Relaxed structures: Fm-3m Mg2Si(111) on P63mc MgTe(10-10)

4 cells of Mg2Si(111) on 2 of MgTe(10-10), with [10-1] along [1-21-3]; the film is strained by +1.9% and −4.0% in the plane and +0.8% along its normal. The learned potential PET-MAD placed the film on the substrate, for up to three pairs of terminations. DFT then relaxed up to 6 Å on each side of the interface, with the rest of the substrate held and the rest of the film rigid, and the same atoms of each slab alone.

The interface (76 Mg, 28 Si and 20 Te atoms), relaxed in r2SCAN+rVV10:
124
Lattice="4.5544 7.4361 0 -4.5544 7.4361 0 0 0 57.6" pbc="T T F"
Te -0.002 4.424 7.26
Te -0.002 11.861 7.26
Mg 0.001 6.939 8.119
Mg 0.001 14.375 8.119
Mg -2.278 3.749 8.682
Mg 2.276 3.749 8.682
Te -2.275 8.317 8.817
Te 2.28 8.317 8.817
Te -2.277 4.636 11.387
Te 2.277 4.636 11.387
Mg -2.279 7.42 11.478
Mg 2.276 7.42 11.478
Te 0 0.947 12.732
Mg 0 3.738 12.732
Te 0 8.383 12.732
Mg 0 11.174 12.732
Mg 0 0.02 15.361
Te 0 4.665 15.361
Mg 0 7.456 15.361
Te 0 12.101 15.361
Mg -2.277 3.738 16.676
Mg 2.277 3.738 16.676
Te -2.277 8.383 16.676
Te 2.277 8.383 16.676
Te -2.277 4.665 19.305
Te 2.277 4.665 19.305
Mg -2.277 7.456 19.305
Mg 2.277 7.456 19.305
Te 0 1.01 20.453
Te 0 8.445 20.453
Mg 0 3.785 20.694
Mg 0 11.22 20.694
Mg -0.001 0.048 23.034
Mg -0.001 7.485 23.036
Te 0.005 4.746 23.418
Te 0.005 12.181 23.418
Te -2.278 8.533 24.009
Te 2.277 8.534 24.008
Mg -2.272 3.734 24.734
Mg 2.283 3.733 24.734
Mg 0.007 5.08 26.687
Mg 0.007 12.517 26.687
Mg -2.27 8.548 26.756
Mg 2.285 8.548 26.756
Si -2.27 3.758 27.439
Si 2.284 3.757 27.439
Si -4.547 7.435 27.676
Si 0.007 7.435 27.676
Mg 0.008 2.506 28.448
Mg 0.008 9.942 28.448
Mg -2.27 6.221 28.582
Mg 2.284 6.221 28.582
Mg -2.27 3.709 30.32
Mg -2.27 11.145 30.32
Mg 0.007 7.414 30.354
Mg 0.007 14.85 30.354
Si 0.007 2.499 31.221
Si 0.007 9.935 31.221
Si -2.27 6.183 31.295
Si 2.284 6.183 31.295
Mg 0.007 4.978 32.191
Mg -2.27 8.696 32.191
Mg 2.284 8.696 32.191
Mg 0.007 12.415 32.191
Mg 0.009 2.463 34.012
Mg -2.268 6.181 34.012
Mg 2.286 6.181 34.012
Mg 0.009 9.899 34.012
Si 0.008 4.96 34.941
Si -2.269 8.678 34.941
Si 2.285 8.678 34.941
Si 0.008 12.396 34.941
Mg 0.007 0.021 35.869
Mg -2.27 3.739 35.869
Mg 2.284 3.739 35.869
Mg 0.007 7.457 35.869
Mg 0.009 4.942 37.69
Mg -2.268 8.66 37.69
Mg 2.286 8.66 37.69
Mg 0.009 12.378 37.69
Si -2.269 3.72 38.618
Si -4.547 7.438 38.618
Si 0.008 7.438 38.618
Si -2.269 11.156 38.618
Mg 0.007 2.5 39.546
Mg -2.27 6.218 39.546
Mg 2.284 6.218 39.546
Mg 0.007 9.936 39.546
Mg -2.268 3.702 41.367
Mg -4.546 7.42 41.367
Mg 0.009 7.42 41.367
Mg -2.268 11.139 41.367
Si 0.008 2.481 42.295
Si -2.269 6.199 42.295
Si 2.285 6.199 42.295
Si 0.008 9.917 42.295
Mg 0.007 4.978 43.224
Mg -2.27 8.696 43.224
Mg 2.284 8.696 43.224
Mg 0.007 12.415 43.224
Mg 0.009 2.463 45.044
Mg -2.268 6.181 45.044
Mg 2.286 6.181 45.044
Mg 0.009 9.899 45.044
Si 0.008 4.961 45.954
Si -2.269 8.679 45.954
Si 2.285 8.679 45.954
Si 0.008 12.397 45.954
Mg 0.008 0.021 46.899
Mg -2.269 3.739 46.899
Mg 2.285 3.739 46.899
Mg 0.008 7.457 46.899
Mg 0.01 4.938 48.672
Mg -2.267 8.656 48.672
Mg 2.287 8.656 48.672
Mg 0.01 12.374 48.672
Si 0.007 7.414 49.675
Si -2.27 11.132 49.675
Si 2.285 11.132 49.675
Si 0.007 14.85 49.675
Mg 0.006 2.477 50.388
Mg -2.272 6.195 50.388
Mg 2.283 6.195 50.388
Mg 0.006 9.913 50.388

The strained slab of Fm-3m Mg2Si(111) alone (56 Mg and 28 Si atoms), relaxed in r2SCAN+rVV10:
84
Lattice="4.5544 7.4361 0 -4.5544 7.4361 0 0 0 38.4" pbc="T T F"
Mg 0.008 4.949 7.417
Mg -2.269 8.667 7.417
Mg 2.285 8.667 7.417
Mg 0.008 12.385 7.417
Si -2.269 3.725 8.128
Si -4.546 7.443 8.128
Si 0.008 7.443 8.128
Si -2.269 11.161 8.128
Mg 0.008 2.488 9.121
Mg -2.269 6.206 9.121
Mg 2.285 6.206 9.121
Mg 0.008 9.924 9.121
Mg 0.008 7.406 10.912
Mg -2.269 11.124 10.912
Mg 2.285 11.124 10.912
Mg 0.008 14.842 10.912
Si 0.009 2.467 11.852
Si -2.269 6.185 11.852
Si 2.286 6.185 11.852
Si 0.009 9.903 11.852
Mg 0.008 4.966 12.777
Mg -2.269 8.684 12.777
Mg 2.285 8.684 12.777
Mg 0.008 12.402 12.777
Mg 0.01 2.45 14.598
Mg -2.267 6.169 14.598
Mg 2.287 6.169 14.598
Mg 0.01 9.887 14.598
Si 0.009 4.947 15.526
Si -2.268 8.665 15.526
Si 2.286 8.665 15.526
Si 0.009 12.383 15.526
Mg -2.269 3.727 16.454
Mg -4.546 7.445 16.454
Mg 0.008 7.445 16.454
Mg -2.269 11.163 16.454
Mg 0.01 4.929 18.275
Mg -2.267 8.647 18.275
Mg 2.287 8.647 18.275
Mg 0.01 12.365 18.275
Si -2.268 3.708 19.204
Si -4.545 7.426 19.204
Si 0.009 7.426 19.204
Si -2.268 11.144 19.204
Mg 0.008 2.487 20.132
Mg -2.269 6.205 20.132
Mg 2.285 6.205 20.132
Mg 0.008 9.923 20.132
Mg 0.01 7.408 21.953
Mg -2.267 11.126 21.953
Mg 2.287 11.126 21.953
Mg 0.01 14.844 21.953
Si 0.009 2.468 22.881
Si -2.268 6.186 22.881
Si 2.286 6.186 22.881
Si 0.009 9.904 22.881
Mg 0.008 4.966 23.809
Mg -2.269 8.684 23.809
Mg 2.285 8.684 23.809
Mg 0.008 12.402 23.809
Mg 0.01 2.45 25.63
Mg -2.267 6.169 25.63
Mg 2.287 6.169 25.63
Mg 0.01 9.887 25.63
Si 0.009 4.948 26.54
Si -2.268 8.666 26.54
Si 2.287 8.666 26.54
Si 0.009 12.385 26.54
Mg -2.268 3.726 27.485
Mg -4.545 7.444 27.485
Mg 0.009 7.444 27.485
Mg -2.268 11.162 27.485
Mg 0.011 4.926 29.258
Mg -2.266 8.644 29.258
Mg 2.289 8.644 29.258
Mg 0.012 12.362 29.258
Si 0.009 7.402 30.261
Si -2.268 11.12 30.261
Si 2.286 11.12 30.261
Si 0.009 14.838 30.261
Mg 0.007 2.464 30.974
Mg -2.27 6.182 30.974
Mg 2.284 6.182 30.974
Mg 0.007 9.9 30.974
